Relaxed structures from a DFT study of the reaction O-H* + SiMe3(NMe2) → O-SiMe3* + HNMe2 (first ligand exchange) on hydroxylated anatase TiO2(001), with 4.7 terminal OH per nm²

They can include metastable forms and reference structures, such as a clean host or a free molecule. Learned potentials proposed many of the starting structures, and made any amorphous part.

A slab (C3H20O78SiTi36), relaxed in r2SCAN+rVV10 with the first 63 atoms held:
138
Lattice="11.3252 0 0 0 11.3252 0 0 0 30" pbc="T T F"
H 8.209 0.358 6
H 1.219 0.565 6.51
H 5.074 3.08 6.616
O 7.602 0.597 6.709
H 11.316 2.146 6.725
O 0.296 0.587 6.818
O 3.492 0.589 6.821
H 3.692 1.567 6.768
H 7.426 2.144 6.76
O 11.254 3.138 6.787
O 4.137 3.077 6.883
O 7.269 3.125 6.881
O 0.017 5.879 7.621
O 3.733 5.895 7.627
O 7.56 5.909 7.598
O 11.28 9.149 7.622
O 3.805 9.166 7.598
O 7.571 9.197 7.658
Ti 11.31 4.165 8.206
Ti 3.755 10.856 8.22
Ti 7.536 10.867 8.233
Ti 3.772 4.221 8.28
Ti 7.527 4.213 8.252
Ti 11.322 10.812 8.269
Ti -0.001 7.499 8.414
Ti 3.772 7.538 8.405
Ti 7.549 7.511 8.417
O 5.666 11.151 8.643
O 1.909 3.917 8.657
O 9.411 4.004 8.693
O 9.453 11.131 8.65
O 5.644 4.198 8.778
O 5.663 7.532 8.775
O 9.434 7.519 8.785
O 1.884 7.566 8.78
O 1.871 10.9 8.752
O 3.765 3.738 10.233
O 7.541 3.722 10.218
O 11.323 3.737 10.187
O 7.551 11.246 10.197
O 11.315 11.25 10.237
O 3.781 11.277 10.204
O 3.774 7.502 10.328
O 7.546 7.479 10.333
O 11.324 7.494 10.337
Ti 1.874 3.714 10.639
Ti 9.431 3.734 10.633
Ti 5.655 11.305 10.639
Ti 9.438 11.298 10.65
Ti 5.659 3.75 10.664
Ti 1.887 7.501 10.727
Ti 5.658 7.518 10.728
Ti 9.437 7.509 10.728
Ti 1.89 11.271 10.658
O 1.876 1.839 11.058
O 5.665 1.846 11.059
O 9.434 1.844 11.06
O 1.883 5.615 11.093
O 5.657 5.631 11.125
O 9.435 5.617 11.103
O 1.894 9.389 11.119
O 5.66 9.404 11.093
O 9.427 9.398 11.096
O 5.645 11.304 12.632
O 9.435 11.283 12.604
O 1.883 3.725 12.67
O 5.647 3.733 12.693
O 9.439 3.723 12.684
O 1.876 7.5 12.69
O 5.68 7.529 12.684
O 9.429 7.508 12.696
O 1.889 11.29 12.653
Ti 1.883 9.408 13.039
Ti 5.659 9.424 13.027
Ti 9.438 9.405 13.028
Ti 9.431 1.833 13.074
Ti 1.881 1.851 13.102
Ti 5.64 1.858 13.112
Ti 1.881 5.595 13.111
Ti 5.674 5.613 13.11
Ti 9.438 5.581 13.126
O 3.773 9.416 13.424
O 11.321 9.414 13.427
O 7.549 9.46 13.423
O 7.539 1.847 13.522
O 11.319 1.83 13.506
O 3.777 5.652 13.526
O 3.758 1.834 13.557
O 7.553 5.621 13.551
O 11.324 5.625 13.572
O 9.437 1.391 14.959
O 1.886 9.379 14.985
O 5.663 9.403 14.977
O 9.434 9.433 14.98
O 5.664 1.645 15.068
O 1.843 1.654 15.074
O 1.914 5.815 15.085
O 9.417 5.775 15.107
O 5.666 5.907 15.055
Ti 3.773 9.413 15.343
Ti 7.549 9.438 15.336
Ti 11.322 9.383 15.35
Ti 3.758 1.421 15.548
Ti 7.553 1.406 15.476
Ti 11.308 1.364 15.471
Ti 3.765 6.092 15.482
Ti 7.548 6.079 15.538
Ti 0 6.037 15.559
O 11.303 7.748 16.136
O 3.785 7.762 16.126
O 7.58 7.761 16.094
O 0.031 11.024 16.141
O 3.762 11.04 16.134
O 7.515 11.051 16.154
O 7.842 2.55 16.82
O 10.923 2.505 16.861
H 7.632 3.514 16.897
O 3.984 4.977 16.938
O 3.713 2.419 16.99
O 0.063 5.038 17.002
H 9.969 2.532 17.064
H 3.675 3.411 17.05
H 11.318 4.046 17.051
O 7.368 5.119 17.092
H 4.909 4.929 17.222
H 5.832 7.31 18.601
Si 7.346 5.357 18.768
H 7.506 7.835 18.806
H 9.8 5.675 18.923
H 6.312 3.115 19.05
C 6.772 7.09 19.115
H 9.355 3.999 19.235
H 5.096 4.377 19.293
C 9.058 5.037 19.405
C 6.143 4.113 19.461
H 6.597 7.212 20.187
H 6.282 4.05 20.544
H 9.099 5.217 20.483

A slab (C3H20O78SiTi36), relaxed in r2SCAN+rVV10 with the first 63 atoms held:
138
Lattice="11.3252 0 0 0 11.3252 0 0 0 30" pbc="T T F"
H 8.209 0.358 6
H 1.219 0.565 6.51
H 5.074 3.08 6.616
O 7.602 0.597 6.709
H 11.316 2.146 6.725
O 0.296 0.587 6.818
O 3.492 0.589 6.821
H 3.692 1.567 6.768
H 7.426 2.144 6.76
O 11.254 3.138 6.788
O 4.137 3.077 6.883
O 7.269 3.125 6.881
O 0.017 5.879 7.621
O 3.733 5.895 7.627
O 7.56 5.909 7.598
O 11.28 9.149 7.622
O 3.805 9.166 7.598
O 7.571 9.197 7.658
Ti 11.31 4.165 8.206
Ti 3.755 10.856 8.22
Ti 7.536 10.867 8.233
Ti 3.772 4.221 8.28
Ti 7.527 4.213 8.252
Ti 11.322 10.812 8.269
Ti -0.001 7.499 8.414
Ti 3.772 7.538 8.405
Ti 7.549 7.511 8.417
O 9.453 11.131 8.65
O 5.666 11.151 8.643
O 1.91 3.917 8.657
O 9.411 4.004 8.693
O 5.644 4.198 8.778
O 5.663 7.532 8.775
O 9.434 7.519 8.785
O 1.884 7.566 8.78
O 1.871 10.9 8.752
O 3.765 3.738 10.233
O 7.541 3.722 10.218
O 11.323 3.737 10.187
O 7.551 11.246 10.197
O 11.315 11.25 10.237
O 3.781 11.277 10.204
O 3.774 7.502 10.328
O 7.546 7.479 10.333
O 11.324 7.494 10.337
Ti 1.874 3.714 10.639
Ti 9.431 3.734 10.633
Ti 5.655 11.305 10.639
Ti 9.438 11.298 10.65
Ti 5.659 3.75 10.664
Ti 1.887 7.501 10.727
Ti 5.658 7.518 10.728
Ti 9.437 7.51 10.728
Ti 1.89 11.271 10.658
O 1.876 1.839 11.058
O 5.665 1.846 11.06
O 9.434 1.844 11.06
O 1.883 5.615 11.093
O 5.657 5.632 11.125
O 9.435 5.617 11.103
O 1.894 9.389 11.119
O 5.66 9.404 11.093
O 9.427 9.398 11.096
O 5.647 11.299 12.626
O 9.437 11.282 12.606
O 1.886 3.729 12.672
O 5.653 3.73 12.69
O 9.428 3.723 12.683
O 1.876 7.51 12.671
O 5.668 7.52 12.698
O 9.426 7.506 12.696
O 1.891 11.294 12.658
Ti 1.883 9.416 13.039
Ti 5.656 9.418 13.03
Ti 9.435 9.404 13.029
Ti 5.651 1.846 13.108
Ti 9.432 1.833 13.075
Ti 1.891 1.863 13.104
Ti 1.878 5.615 13.1
Ti 5.661 5.595 13.121
Ti 9.432 5.581 13.126
O 3.77 9.42 13.428
O 11.32 9.412 13.432
O 7.547 9.452 13.423
O 0.003 1.829 13.507
O 7.547 1.843 13.516
O 3.777 5.634 13.536
O 3.765 1.836 13.554
O 7.539 5.627 13.571
O 11.313 5.606 13.554
O 9.444 1.405 14.961
O 5.677 1.604 15.046
O 1.891 6.021 15.001
O 1.884 9.365 14.99
O 5.66 9.429 14.976
O 9.431 9.425 14.982
O 1.855 1.702 15.09
O 5.638 5.774 15.126
O 9.433 5.781 15.108
Ti 3.77 9.422 15.349
Ti 7.545 9.431 15.338
Ti 11.321 9.392 15.354
Ti 3.778 1.435 15.545
Ti 7.56 1.399 15.48
Ti 11.318 1.383 15.464
Ti 0.008 6.07 15.528
Ti 3.767 6.098 15.496
Ti 7.547 6.054 15.549
O 7.539 7.746 16.089
O 3.82 7.77 16.131
O 0.038 11.042 16.128
O 3.747 11.052 16.135
O 11.276 7.762 16.155
O 7.532 11.039 16.159
O 7.818 2.537 16.819
O 10.928 2.541 16.848
O 0.278 5.016 16.939
O 3.413 4.999 16.936
O 3.846 2.461 16.965
H 3.762 3.452 17.033
H 7.643 3.506 16.95
H 0.067 4.038 16.975
H 9.978 2.559 17.067
O 7.529 5.11 17.104
H 2.471 5.002 17.19
H 5.939 7.475 18.347
H 9.06 7.471 18.431
Si 7.49 5.585 18.728
H 5.053 6.004 18.761
H 9.93 5.991 18.837
C 5.948 6.589 18.985
C 9.03 6.573 19.052
H 6.59 3.397 19.456
H 8.351 3.415 19.569
C 7.451 4.015 19.721
H 5.878 6.925 20.023
H 9.074 6.889 20.098
H 7.382 4.246 20.787

A slab (C3H20O78SiTi36), relaxed in r2SCAN+rVV10 with the first 63 atoms held:
138
Lattice="11.3252 0 0 0 11.3252 0 0 0 30" pbc="T T F"
H 8.209 0.358 6
H 1.219 0.565 6.51
H 5.074 3.08 6.616
O 7.602 0.597 6.709
H 11.316 2.146 6.725
O 0.296 0.587 6.818
O 3.492 0.589 6.821
H 3.692 1.567 6.768
H 7.426 2.144 6.76
O 11.254 3.138 6.787
O 4.137 3.077 6.883
O 7.269 3.125 6.881
O 0.017 5.879 7.621
O 3.733 5.895 7.627
O 7.56 5.909 7.598
O 11.28 9.149 7.622
O 3.805 9.166 7.598
O 7.571 9.197 7.658
Ti 11.31 4.165 8.206
Ti 3.755 10.856 8.22
Ti 7.536 10.867 8.233
Ti 3.772 4.221 8.28
Ti 7.527 4.213 8.252
Ti 11.322 10.812 8.269
Ti -0.001 7.499 8.414
Ti 3.772 7.538 8.405
Ti 7.549 7.511 8.417
O 5.666 11.151 8.643
O 1.909 3.917 8.657
O 9.411 4.004 8.693
O 9.453 11.131 8.65
O 5.644 4.198 8.778
O 5.663 7.532 8.775
O 9.434 7.519 8.785
O 1.884 7.566 8.78
O 1.871 10.9 8.752
O 3.765 3.738 10.233
O 7.541 3.722 10.218
O 11.323 3.737 10.187
O 7.551 11.246 10.197
O 11.315 11.25 10.237
O 3.781 11.277 10.204
O 3.774 7.502 10.328
O 7.546 7.479 10.333
O 11.324 7.494 10.337
Ti 1.874 3.714 10.639
Ti 9.431 3.734 10.633
Ti 5.655 11.305 10.639
Ti 9.438 11.298 10.65
Ti 5.659 3.75 10.664
Ti 1.887 7.501 10.727
Ti 5.658 7.518 10.728
Ti 9.437 7.509 10.728
Ti 1.89 11.271 10.658
O 1.876 1.839 11.058
O 5.665 1.846 11.059
O 9.434 1.844 11.06
O 1.883 5.615 11.093
O 5.657 5.631 11.125
O 9.435 5.617 11.103
O 1.894 9.389 11.119
O 5.66 9.404 11.093
O 9.427 9.398 11.096
O 5.642 11.298 12.623
O 9.438 11.283 12.61
O 1.887 3.729 12.672
O 5.653 3.729 12.69
O 9.428 3.725 12.684
O 1.877 7.509 12.674
O 5.67 7.52 12.7
O 9.425 7.507 12.694
O 1.889 11.293 12.657
Ti 1.882 9.415 13.039
Ti 5.653 9.417 13.029
Ti 9.434 9.406 13.028
Ti 5.646 1.843 13.105
Ti 9.429 1.838 13.077
Ti 1.887 1.863 13.101
Ti 1.881 5.613 13.104
Ti 5.666 5.593 13.122
Ti 9.433 5.584 13.127
O 3.768 9.419 13.427
O 11.319 9.41 13.431
O 7.545 9.457 13.419
O 0.001 1.828 13.506
O 7.544 1.839 13.514
O 3.782 5.638 13.54
O 3.761 1.838 13.551
O 7.539 5.626 13.573
O 11.317 5.609 13.553
O 9.442 1.44 14.972
O 5.669 1.588 15.038
O 1.895 5.996 15.012
O 1.883 9.365 14.99
O 5.658 9.442 14.973
O 9.43 9.418 14.981
O 1.853 1.701 15.087
O 5.645 5.75 15.137
O 9.436 5.799 15.099
Ti 3.769 9.423 15.348
Ti 7.543 9.433 15.333
Ti 11.319 9.393 15.351
Ti 3.775 1.433 15.541
Ti 7.553 1.399 15.477
Ti 11.318 1.388 15.464
Ti 0.009 6.073 15.529
Ti 3.776 6.092 15.501
Ti 7.55 6.053 15.557
O 7.52 7.747 16.073
O 3.825 7.767 16.125
O 0.03 11.045 16.122
O 3.739 11.051 16.138
O 11.283 7.765 16.156
O 7.538 11.04 16.158
O 7.754 2.533 16.824
O 10.966 2.537 16.869
H 7.636 3.511 16.934
O 3.845 2.466 16.955
H 3.772 3.458 17.031
H 0.062 4.05 16.985
O 0.234 5.035 16.957
O 3.443 5.008 16.957
H 10.031 2.536 17.138
O 7.603 5.123 17.119
H 2.513 5.027 17.245
H 9.576 7.112 18.409
H 8.033 7.937 18.669
Si 7.761 5.467 18.766
H 5.438 6.281 18.959
C 8.644 7.089 18.98
H 9.787 4.093 19.083
H 8.33 3.112 19.336
H 5.529 4.553 19.298
C 8.778 4.094 19.502
C 6.035 5.509 19.451
H 8.899 7.227 20.034
H 6.042 5.721 20.523
H 8.876 4.24 20.581
